Relaxed crystal structures

Fe3CoNi6 (P21/m), relaxed in r2SCAN:
{"group": "P2_1/m", "cell": {"a": 6.633, "b": 4.041, "c": 8.632, "beta": 109.07}, "sites": [["Fe", "2e", 0.0881, 0.25, 0.2348], ["Fe", "2e", 0.2971, 0.25, 0.0291], ["Fe", "2e", 0.694, 0.25, 0.6284], ["Co", "2e", 0.9021, 0.25, 0.4366], ["Ni", "2e", 0.1044, 0.25, 0.733], ["Ni", "2e", 0.2996, 0.25, 0.5365], ["Ni", "2e", 0.4983, 0.25, 0.3293], ["Ni", "2e", 0.4999, 0.25, 0.8318], ["Ni", "2e", 0.6947, 0.25, 0.1356], ["Ni", "2e", 0.8965, 0.25, 0.9325]]}

FeNi (Fd-3m), relaxed in r2SCAN:
{"group": "Fd-3m", "origin": 2, "cell": {"a": 7.122}, "sites": [["Fe", "16c", 0, 0, 0], ["Ni", "16d", 0.5, 0.5, 0.5]]}
